Relaxed structures: P63/mmc C(0001) on P312 SrGeTeO6(0001)

8 cells of C(0001) on 2 of SrGeTeO6(0001), with [11-20] along [2-1-10]; the film is strained by +3.2% and +3.2% in the plane and +0.4% along its normal. The learned potential PET-MAD placed the film on the substrate, for up to three pairs of terminations. DFT then relaxed up to 6 Å on each side of the interface, with the rest of the substrate held and the rest of the film rigid, and the same atoms of each slab alone.

The strained slab of P63/mmc C(0001) alone (C64), relaxed in r2SCAN+rVV10:
64
Lattice="-2.5336 4.3884 0 -7.6009 -4.3884 0 0 0 24" pbc="T T F"
C -6.41 -3.533 6.699
C -7.678 -2.802 6.699
C -5.143 -2.802 6.699
C -7.678 -1.339 6.698
C -5.143 -1.339 6.698
C -2.609 -1.339 6.699
C -8.944 -0.608 6.699
C -6.411 -0.608 6.699
C -3.877 -0.608 6.7
C -1.343 -0.608 6.7
C -6.41 0.855 6.697
C -3.877 0.854 6.697
C -1.343 0.855 6.698
C -5.143 1.586 6.699
C -2.611 1.586 6.698
C -2.61 3.049 6.699
C -7.638 -4.256 10.238
C -7.639 -2.793 10.239
C -5.106 -2.792 10.237
C -8.906 -2.061 10.239
C -6.373 -2.06 10.239
C -3.839 -2.061 10.236
C -8.906 -0.599 10.237
C -6.373 -0.597 10.239
C -3.839 -0.597 10.238
C -1.304 -0.599 10.238
C -7.64 0.133 10.237
C -5.106 0.134 10.239
C -2.571 0.133 10.239
C -5.106 1.596 10.238
C -2.571 1.595 10.237
C -3.839 2.326 10.238
C -6.346 -3.516 13.769
C -7.613 -2.785 13.769
C -5.079 -2.785 13.769
C -7.613 -1.322 13.769
C -5.079 -1.322 13.769
C -2.546 -1.322 13.769
C -8.88 -0.591 13.769
C -6.346 -0.591 13.769
C -3.813 -0.591 13.769
C -1.279 -0.591 13.769
C -6.346 0.872 13.769
C -3.812 0.872 13.769
C -1.279 0.872 13.769
C -5.079 1.603 13.769
C -2.546 1.603 13.769
C -2.546 3.066 13.769
C -7.638 -4.264 17.355
C -7.638 -2.801 17.355
C -5.105 -2.801 17.355
C -8.905 -2.07 17.355
C -6.372 -2.07 17.355
C -3.838 -2.07 17.355
C -8.905 -0.607 17.355
C -6.372 -0.607 17.355
C -3.838 -0.607 17.355
C -1.304 -0.607 17.355
C -7.638 0.125 17.355
C -5.105 0.125 17.355
C -2.571 0.125 17.355
C -5.105 1.587 17.355
C -2.571 1.587 17.355
C -3.838 2.319 17.355
